Relaxed point defects in LiAl5Sb4Te2 (C2)

Each is one defect in a periodic cell, named by the atoms that it adds and removes. Nearby atoms may have rearranged, and its site needn't be the most stable one. Unless it was free, the lattice is the bulk crystal's, which may come from another functional.

Li in place of one Sb atom (Al20Li5Sb15Te8, charge -1, atomic moments summing to 0.4 μB), relaxed in r2SCAN+rVV10:
48
Lattice="2.7548 6.1627 -8.2706 2.7548 -6.1627 -8.2706 -13.7557 0 0.0052" pbc="T T T"
Al -4.247 0.12 -15.225
Te -1.977 1.388 -14.491
Al 0.068 -0.158 -13.786
Sb -4.873 -1.568 -13.183
Sb 2.031 1.507 -13.114
Al -9.59 0.04 -12.396
Sb -7.526 1.665 -11.78
Sb -0.738 -1.599 -11.692
Al -5.578 -0.017 -11.13
Al 1.304 -3.16 -11.005
Al 1.309 2.985 -11.008
Te 3.433 -1.614 -10.393
Te -3.452 1.463 -10.421
Te 3.327 4.633 -10.307
Al -1.362 -0.016 -9.589
Al -8.292 3.063 -9.607
Al -8.182 -3.115 -9.522
Sb -6.179 -1.475 -9.04
Sb -6.314 4.681 -8.967
Sb 0.703 -4.624 -8.901
Sb 0.709 1.489 -8.936
Li -4.222 -3.251 -8.422
Li -4.271 3.032 -8.362
Li 2.613 -0.238 -8.172
Li -10.792 -5.923 -8.076
Sb -2.238 -1.595 -7.652
Sb -2.179 4.577 -7.658
Sb -9.156 1.495 -7.644
Sb -8.824 -4.079 -7.06
Al -7.207 -0.155 -6.989
Al -0.115 3.084 -6.991
Al -0.118 -3.013 -6.924
Te -4.951 1.437 -6.233
Te 2.03 4.596 -6.196
Te -11.748 -1.729 -6.003
Al -2.788 -0.091 -5.567
Al -9.676 2.971 -5.52
Al -7.855 -2.112 -5.256
Sb -0.806 1.551 -4.875
Li -5.933 -0.4 -4.421
Al -5.656 -3.182 -4.29
Al 1.227 -0.039 -4.202
Al -5.582 3.033 -4.152
Sb -3.504 -1.622 -3.465
Sb -10.436 1.475 -3.424
Al -8.69 -0.557 -3.158
Te -6.379 1.264 -2.288
Al -4.098 0 -1.357

Li in place of one Sb atom (Al20Li5Sb15Te8, charge -3, atomic moments summing to 0.3 μB), loosely relaxed in r2SCAN+rVV10:
48
Lattice="2.7548 6.1627 -8.2706 2.7548 -6.1627 -8.2706 -13.7557 0 0.0052" pbc="T T T"
Al -4.094 -0.005 -15.169
Te -8.925 -1.59 -14.367
Te -2.046 1.447 -14.309
Al 0.051 -0.064 -13.824
Sb 2.037 1.571 -13.063
Sb -4.796 -1.541 -13.049
Al -2.705 -3.079 -12.361
Al -9.616 0.045 -12.341
Sb -0.649 -1.499 -11.661
Sb -7.505 1.527 -11.658
Al 1.357 -3.117 -10.978
Al 1.157 3.159 -11.048
Al -5.428 -0.02 -10.941
Te -3.408 1.545 -10.462
Te 3.436 4.558 -10.367
Te -3.38 -4.573 -10.266
Te -10.297 -1.562 -10.305
Al -1.398 0.1 -9.568
Al -8.146 -3.06 -9.536
Al -8.131 3.099 -9.548
Sb 0.749 1.57 -8.961
Sb 0.793 -4.585 -8.877
Sb -6.129 -1.471 -8.887
Sb -6.104 4.654 -8.908
Li -4.078 2.992 -8.331
Li -11.008 -0.018 -8.171
Li -10.941 6.107 -8.224
Li -4.103 -3.136 -8.12
Sb -8.93 1.544 -7.552
Sb -2.071 4.652 -7.638
Sb -8.953 -4.588 -7.483
Sb -2.086 -1.469 -7.531
Al -0.068 3.096 -6.954
Al -0.052 -3.019 -6.896
Li -6.795 -3.003 -6.718
Al -6.939 -0.051 -6.701
Te -4.75 1.562 -6.151
Te -11.611 -1.627 -6.065
Al -9.552 3.005 -5.461
Al -2.713 -0.054 -5.381
Al -9.288 -2.988 -5.3
Sb -0.655 1.562 -4.801
Al -7.292 -1.508 -4.614
Al -12.332 0.008 -4.087
Sb -3.747 -1.593 -3.505
Sb -10.254 1.535 -3.346
Al -8.167 -0.085 -2.762
Al -3.971 0.024 -1.392

Al in place of one Te atom (Al21Li4Sb16Te7, charge +3), relaxed in r2SCAN+rVV10:
48
Lattice="2.7548 6.1627 -8.2706 2.7548 -6.1627 -8.2706 -13.7557 0 0.0052" pbc="T T T"
Al -4.114 -0.075 -15.167
Te -2.079 1.528 -14.458
Te -8.93 -1.505 -14.418
Al 0.024 -0.023 -13.8
Sb -4.824 -1.532 -13.07
Sb 2.06 1.582 -13.132
Al -2.737 -3.043 -12.37
Al 4.125 0.053 -12.393
Sb -0.705 -1.451 -11.677
Sb -7.562 1.586 -11.683
Al 1.365 -2.983 -11.079
Al -5.521 -0.02 -11.008
Al 1.325 3.023 -11.019
Te -3.448 1.574 -10.411
Te 3.425 -1.466 -10.295
Al -8.123 -2.876 -9.616
Al -1.286 0.173 -9.632
Al -8.172 3.128 -9.556
Sb 0.642 -4.544 -9.039
Sb -6.064 -1.445 -8.868
Sb 0.834 1.555 -8.897
Sb -6.105 4.617 -8.928
Li 2.75 6.085 -8.356
Li -4.089 -3.118 -8.257
Li -4.112 3.003 -8.267
Li 2.625 -0.24 -7.963
Sb -8.876 -4.595 -7.682
Sb -2.17 -1.34 -7.645
Sb -9.096 1.536 -7.633
Sb -2.151 4.636 -7.588
Al 2.348 -3.583 -7.108
Al -0.338 -3.036 -7.039
Al -6.955 0.152 -6.968
Al -0.036 3.197 -7.016
Te -4.819 1.569 -6.133
Al -9.583 3.081 -5.576
Al -2.756 0.004 -5.476
Al -9.31 -3.198 -5.446
Sb -0.743 1.659 -4.903
Sb -7.535 -1.391 -4.842
Al -5.52 -3.041 -4.169
Al 1.249 0.431 -3.746
Sb -3.426 -1.555 -3.452
Sb -10.234 1.672 -3.405
Al -8.291 -0.014 -2.693
Te 0.713 -1.582 -2.203
Te -6.167 1.522 -2.076
Al -4.14 -0.087 -1.346

Al in place of one Te atom (Al21Li4Sb16Te7, charge -3), relaxed in r2SCAN+rVV10:
48
Lattice="2.7548 6.1627 -8.2706 2.7548 -6.1627 -8.2706 -13.7557 0 0.0052" pbc="T T T"
Al -4.19 -0.006 -15.244
Te -2.044 1.459 -14.398
Al 0.098 -0.054 -13.737
Sb -4.835 -1.537 -13.1
Sb 2.093 1.579 -13.149
Al -2.757 -3.052 -12.367
Al 4.128 -0.006 -12.408
Sb -0.68 -1.527 -11.657
Sb -7.552 1.546 -11.721
Al 1.317 -3.172 -10.969
Al -5.582 -0.061 -10.988
Al 1.388 3.033 -11.023
Te 3.446 -1.597 -10.381
Te -3.435 1.495 -10.389
Al -8.176 3.127 -9.614
Al -8.17 -3.078 -9.541
Al -1.309 0.021 -9.532
Sb -6.092 4.635 -8.971
Sb -6.122 -1.536 -8.879
Sb 0.718 1.593 -8.938
Sb 0.677 -4.546 -8.84
Li 2.794 0.062 -8.439
Li -4.111 3.015 -8.266
Li -4.132 -3.178 -8.245
Sb -2.162 -1.542 -7.586
Sb -8.983 1.587 -7.621
Sb -2.119 4.643 -7.591
Sb -8.961 -4.611 -7.535
Al 0.143 -2.77 -6.854
Al -6.997 0.007 -6.907
Al -0.084 3.097 -6.908
Al -11.551 -1.422 -6.422
Te -11.674 4.584 -6.203
Te -4.85 1.521 -6.136
Al -9.815 -2.998 -5.584
Al -2.687 0.003 -5.537
Al -9.608 2.99 -5.486
Sb -7.606 -1.601 -4.84
Sb -0.662 1.552 -4.786
Al 1.457 -0.174 -4.42
Al -5.482 -3.036 -4.136
Sb -3.391 -1.513 -3.446
Sb -10.379 1.541 -3.398
Al -8.326 -0.039 -2.8
Te 0.695 -1.56 -2.091
Te -6.195 1.477 -2.103
Al -4.011 0.026 -1.313
Li -0.006 0.01 -0.034

Al in place of one Te atom (Al21Li4Sb16Te7, charge +2, atomic moments summing to 0.3 μB), relaxed in r2SCAN+rVV10:
48
Lattice="2.7548 6.1627 -8.2706 2.7548 -6.1627 -8.2706 -13.7557 0 0.0052" pbc="T T T"
Al -4.112 -0.079 -15.214
Te -2.06 1.504 -14.472
Te -8.927 -1.535 -14.393
Al 0.08 0.006 -13.808
Sb 2.115 1.643 -13.197
Sb -4.815 -1.529 -13.087
Al -2.732 -3.035 -12.373
Al 4.123 0.059 -12.39
Sb -0.681 -1.446 -11.699
Sb -7.554 1.571 -11.686
Al 1.349 -3.023 -11.056
Al -5.529 -0.029 -11.015
Al 1.352 3.008 -11.043
Te -3.45 1.572 -10.439
Te 3.415 -1.493 -10.284
Al -8.14 -2.928 -9.572
Al -1.306 0.16 -9.64
Al -8.169 3.096 -9.554
Sb 0.638 -4.526 -8.99
Sb -6.081 -1.456 -8.885
Sb 0.82 1.543 -8.919
Sb -6.08 4.566 -8.934
Li -4.128 -3.163 -8.291
Li -4.068 2.978 -8.261
Li 2.574 -0.263 -7.918
Sb -2.288 -1.341 -7.691
Sb -8.887 -4.63 -7.646
Sb -9.103 1.517 -7.62
Sb -2.124 4.638 -7.591
Al 2.303 -3.24 -7.065
Al -0.273 -2.843 -7.087
Al -6.962 0.125 -6.964
Al -0.023 3.175 -7.013
Te -4.828 1.56 -6.13
Al -9.576 3.061 -5.556
Al -9.382 -3.176 -5.476
Al -2.756 -0.004 -5.491
Sb -7.53 -1.436 -4.857
Sb -0.733 1.636 -4.898
Al -5.501 -3.046 -4.197
Al -12.506 0.394 -3.716
Sb -3.41 -1.561 -3.452
Sb -10.229 1.642 -3.387
Al -8.278 -0.06 -2.707
Te 0.696 -1.577 -2.119
Te -6.158 1.493 -2.096
Al -4.087 -0.074 -1.346
Li -0.041 0.004 -0.006

Te in place of one Sb atom (Al40Li8Sb31Te17, charge +1), relaxed in r2SCAN+rVV10:
96
Lattice="11.0009 0 8.2654 2.7548 12.3253 -8.2706 -2.7548 12.3253 8.2706" pbc="T T T"
Te 2.095 10.768 -6.169
Al 1.394 6.189 -4.142
Sb 3.46 7.726 -3.419
Sb 3.453 13.86 -3.41
Al 5.488 12.284 -2.719
Te 7.596 13.834 -2.094
Al 2.842 9.302 -1.32
Al 9.746 12.362 -1.31
Al 2.844 15.471 -1.31
Sb 4.892 10.811 -0.639
Sb 4.899 16.973 -0.646
Li 0.009 6.112 0
Li 6.892 9.189 0.003
Li 0.009 12.268 0.002
Li 6.891 15.351 0.01
Li 0.015 18.427 0.001
Sb 1.998 7.739 0.645
Sb 2.006 13.892 0.647
Te 2.123 1.648 0.692
Sb 8.887 10.814 0.651
Sb 8.881 16.984 0.652
Sb 2.008 20.053 0.651
Al 4.048 6.236 1.316
Al 10.938 9.3 1.306
Al 4.056 12.382 1.322
Al 10.909 15.442 1.311
Al 4.058 18.539 1.319
Te -0.679 4.578 2.097
Te 6.205 7.67 2.111
Te -0.677 10.749 2.111
Te 6.205 13.83 2.113
Te -0.682 16.911 2.113
Te 6.206 19.995 2.109
Al 8.318 6.123 2.74
Al 1.429 9.2 2.748
Al 8.305 12.274 2.749
Al 1.432 15.373 2.737
Al 1.422 21.515 2.745
Al 1.403 3.092 2.843
Al 8.314 18.445 2.756
Sb 3.459 4.653 3.425
Sb 10.329 7.734 3.423
Sb 3.444 10.805 3.422
Sb 10.313 13.887 3.427
Sb 3.448 16.968 3.424
Sb 3.43 23.125 3.454
Al -1.365 6.182 4.143
Al 5.511 9.262 4.137
Al 12.371 12.335 4.129
Al 5.518 15.429 4.132
Al 5.523 21.579 4.137
Al 5.518 3.103 4.157
Sb 7.582 4.658 4.842
Sb 0.703 7.725 4.84
Sb 7.577 10.804 4.845
Sb 0.698 13.868 4.827
Sb 7.578 16.975 4.847
Sb 7.582 23.131 4.844
Al 9.572 3.023 5.511
Al 2.708 6.119 5.533
Al 9.587 9.195 5.521
Al 2.736 12.29 5.512
Al 9.584 15.36 5.522
Al 2.72 18.442 5.513
Al 9.594 21.521 5.527
Te 11.683 4.583 6.159
Te 4.811 7.671 6.161
Te -2.057 10.766 6.175
Te 11.692 10.751 6.155
Te 4.826 13.838 6.158
Te 11.695 16.91 6.151
Te 4.817 19.998 6.163
Al 0.123 15.524 6.847
Al 0.076 9.282 6.949
Al 6.974 12.376 6.95
Al 6.965 6.218 6.957
Al 6.975 18.546 6.951
Sb 9.037 1.57 7.624
Sb 9.015 7.73 7.619
Sb 2.121 10.821 7.599
Sb 9.019 13.893 7.618
Sb 2.15 16.981 7.634
Sb 9.026 20.057 7.623
Li 4.124 9.193 8.271
Li -2.681 12.32 8.292
Li 4.144 15.35 8.264
Sb 6.127 10.81 8.907
Sb 6.127 16.984 8.913
Al 8.174 9.292 9.583
Al 1.393 12.304 9.633
Al 8.17 15.458 9.574
Te 3.453 13.846 10.383
Al 5.563 12.26 11.012
Sb 7.576 7.729 11.697
Sb 7.558 13.891 11.684
Al 9.615 12.335 12.392

Sb in place of one Te atom (Al40Li8Sb33Te15, charge -1), relaxed in r2SCAN+rVV10:
96
Lattice="11.0009 0 8.2654 2.7548 12.3253 -8.2706 -2.7548 12.3253 8.2706" pbc="T T T"
Te 2.077 10.769 -6.171
Al 1.38 12.376 -4.143
Sb 3.459 13.906 -3.451
Sb 3.446 7.741 -3.436
Al 5.457 12.301 -2.761
Te 7.567 13.848 -2.128
Al 2.851 9.321 -1.323
Al 9.717 12.393 -1.334
Al 2.823 15.466 -1.345
Sb 4.904 10.832 -0.66
Sb 4.873 16.986 -0.674
Li 6.886 9.194 -0.005
Li 0.002 12.281 -0.007
Li 6.868 15.365 -0.018
Li 0.004 18.451 -0.009
Sb 2.009 7.762 0.634
Sb 8.875 10.829 0.636
Sb 2.005 13.905 0.638
Sb 8.867 16.963 0.637
Sb 2.003 20.077 0.637
Sb 2.011 1.578 0.666
Al 4.03 6.215 1.321
Al 10.925 9.314 1.304
Al 4.045 12.382 1.309
Al 11.013 15.547 1.334
Al 4.046 18.546 1.296
Sb -0.643 4.67 1.997
Te 6.191 7.676 2.105
Te -0.686 10.762 2.108
Te 6.19 13.847 2.097
Te -0.681 16.921 2.093
Te 6.196 19.998 2.099
Al 1.338 3.107 2.71
Al 8.301 6.127 2.743
Al 8.309 12.303 2.735
Al 1.426 15.365 2.737
Al 8.323 18.455 2.721
Al 1.426 21.538 2.737
Al 1.415 9.196 2.752
Sb 3.428 4.633 3.415
Sb 10.314 7.743 3.413
Sb 3.429 10.815 3.417
Sb 10.316 13.912 3.394
Sb 3.436 16.982 3.412
Sb 3.44 23.146 3.416
Al -1.347 6.124 4.045
Al 5.507 3.13 4.127
Al 12.38 6.186 4.118
Al 5.496 9.271 4.131
Al 5.51 15.443 4.125
Al 5.503 21.596 4.118
Sb 7.582 4.66 4.845
Sb 0.672 7.729 4.84
Sb 7.561 10.827 4.819
Sb 0.692 13.902 4.839
Sb 7.584 16.981 4.825
Sb 7.564 23.144 4.832
Al 9.581 3.036 5.531
Al 2.697 6.128 5.494
Al 9.571 9.222 5.506
Al 2.702 12.287 5.514
Al 9.602 15.367 5.507
Al 2.699 18.45 5.512
Al 9.578 21.535 5.5
Te 11.692 4.598 6.138
Te 4.809 7.673 6.15
Te 11.691 10.764 6.14
Te 4.808 13.847 6.148
Te 4.81 20.001 6.148
Te 11.683 16.934 6.157
Al 0.093 9.304 6.932
Al 6.958 12.382 6.941
Al 6.968 18.545 6.935
Al 6.957 6.218 6.965
Al 0.071 15.457 6.961
Sb 8.982 1.584 7.624
Sb 8.997 7.762 7.6
Sb 2.138 10.821 7.613
Sb 9.001 13.905 7.605
Sb 2.119 16.99 7.612
Sb 9.006 20.076 7.609
Li 11.016 6.168 8.206
Li 4.13 9.194 8.261
Li 4.12 15.367 8.262
Li 11.002 24.626 8.253
Sb 6.123 10.825 8.912
Sb 6.123 16.991 8.909
Al 8.16 9.293 9.594
Al 1.294 12.388 9.57
Al 8.165 15.462 9.576
Te 3.443 13.848 10.376
Al 5.544 12.292 11.007
Sb 7.57 7.73 11.705
Sb 7.554 13.902 11.691
Al 9.623 12.355 12.397
Te 8.931 10.762 14.423

Li in place of one Al atom (Al39Li9Sb32Te16, charge -2), relaxed in r2SCAN+rVV10:
96
Lattice="11.0009 0 8.2654 2.7548 12.3253 -8.2706 -2.7548 12.3253 8.2706" pbc="T T T"
Te 2.094 10.728 -6.204
Al 1.378 6.206 -4.135
Sb 3.436 7.759 -3.431
Sb 3.38 13.874 -3.447
Al 5.403 12.365 -2.755
Te 7.591 13.827 -2.105
Al 2.89 15.452 -1.384
Al 2.761 9.33 -1.318
Al 9.737 12.387 -1.294
Sb 4.856 10.828 -0.677
Sb 4.904 16.991 -0.648
Li -0.003 6.121 0.013
Li 6.878 9.247 -0.002
Li 6.878 15.346 -0.001
Li 0.004 18.446 -0.012
Li 0 24.602 0.016
Sb 1.991 13.931 0.617
Sb 8.852 16.992 0.643
Sb 1.99 1.6 0.674
Sb 2.023 7.722 0.657
Sb 8.901 10.828 0.672
Sb 2.026 20.042 0.652
Al 4.064 6.221 1.331
Al 10.996 9.329 1.313
Al 4.018 12.387 1.288
Al 4.07 18.543 1.311
Al 10.866 15.452 1.377
Te -0.69 4.588 2.114
Te 6.212 7.693 2.099
Te -0.683 10.76 2.108
Te 6.164 13.825 2.101
Te -0.685 16.924 2.107
Te 6.195 20.025 2.126
Al 1.425 9.194 2.742
Al 1.429 15.369 2.732
Al 8.294 18.452 2.747
Al 1.373 21.541 2.7
Al 1.42 3.031 2.823
Al 8.321 6.144 2.754
Al 8.353 12.365 2.75
Sb 3.448 4.659 3.423
Sb 10.321 7.76 3.427
Sb 3.432 10.818 3.415
Sb 10.375 13.875 3.441
Sb 3.433 16.986 3.427
Sb 3.394 23.149 3.441
Al 5.501 3.106 4.15
Al -1.377 6.171 4.135
Al 5.526 9.301 4.124
Li 12.376 12.226 4.13
Al -1.377 12.345 4.136
Al 5.5 15.432 4.116
Al 5.475 21.626 4.142
Sb 7.568 4.66 4.839
Sb 0.687 7.73 4.841
Sb 7.608 10.823 4.825
Sb 0.693 13.902 4.843
Sb 7.553 16.985 4.842
Sb 7.57 23.143 4.85
Al 9.581 15.357 5.443
Al 9.573 3.044 5.533
Al 2.707 6.126 5.518
Al 2.701 12.283 5.519
Al 2.681 18.469 5.513
Al 9.576 21.52 5.524
Al 9.629 9.217 5.567
Te 4.806 7.7 6.139
Te 11.688 4.599 6.159
Te 11.663 10.729 6.202
Te 4.814 13.835 6.152
Te 11.69 16.914 6.151
Te 4.788 20.019 6.167
Al 6.984 12.378 6.935
Al 6.936 18.547 6.935
Al 6.931 6.218 6.954
Al 0.077 9.29 6.957
Al 0.082 15.464 6.968
Sb 9.01 1.605 7.647
Sb 8.975 7.716 7.614
Sb 2.117 10.826 7.623
Sb 9.013 13.925 7.591
Sb 2.135 16.99 7.615
Sb 8.979 20.046 7.608
Li 4.123 9.203 8.269
Li 11 12.276 8.253
Li 4.124 15.354 8.269
Sb 6.13 10.826 8.912
Sb 6.112 16.992 8.922
Al 8.169 9.289 9.58
Al 1.263 12.377 9.601
Al 8.165 15.464 9.568
Te 3.432 13.834 10.384
Al 5.546 12.283 11.018
Sb 7.56 7.73 11.695
Sb 7.555 13.903 11.693
Te 8.928 10.761 14.43
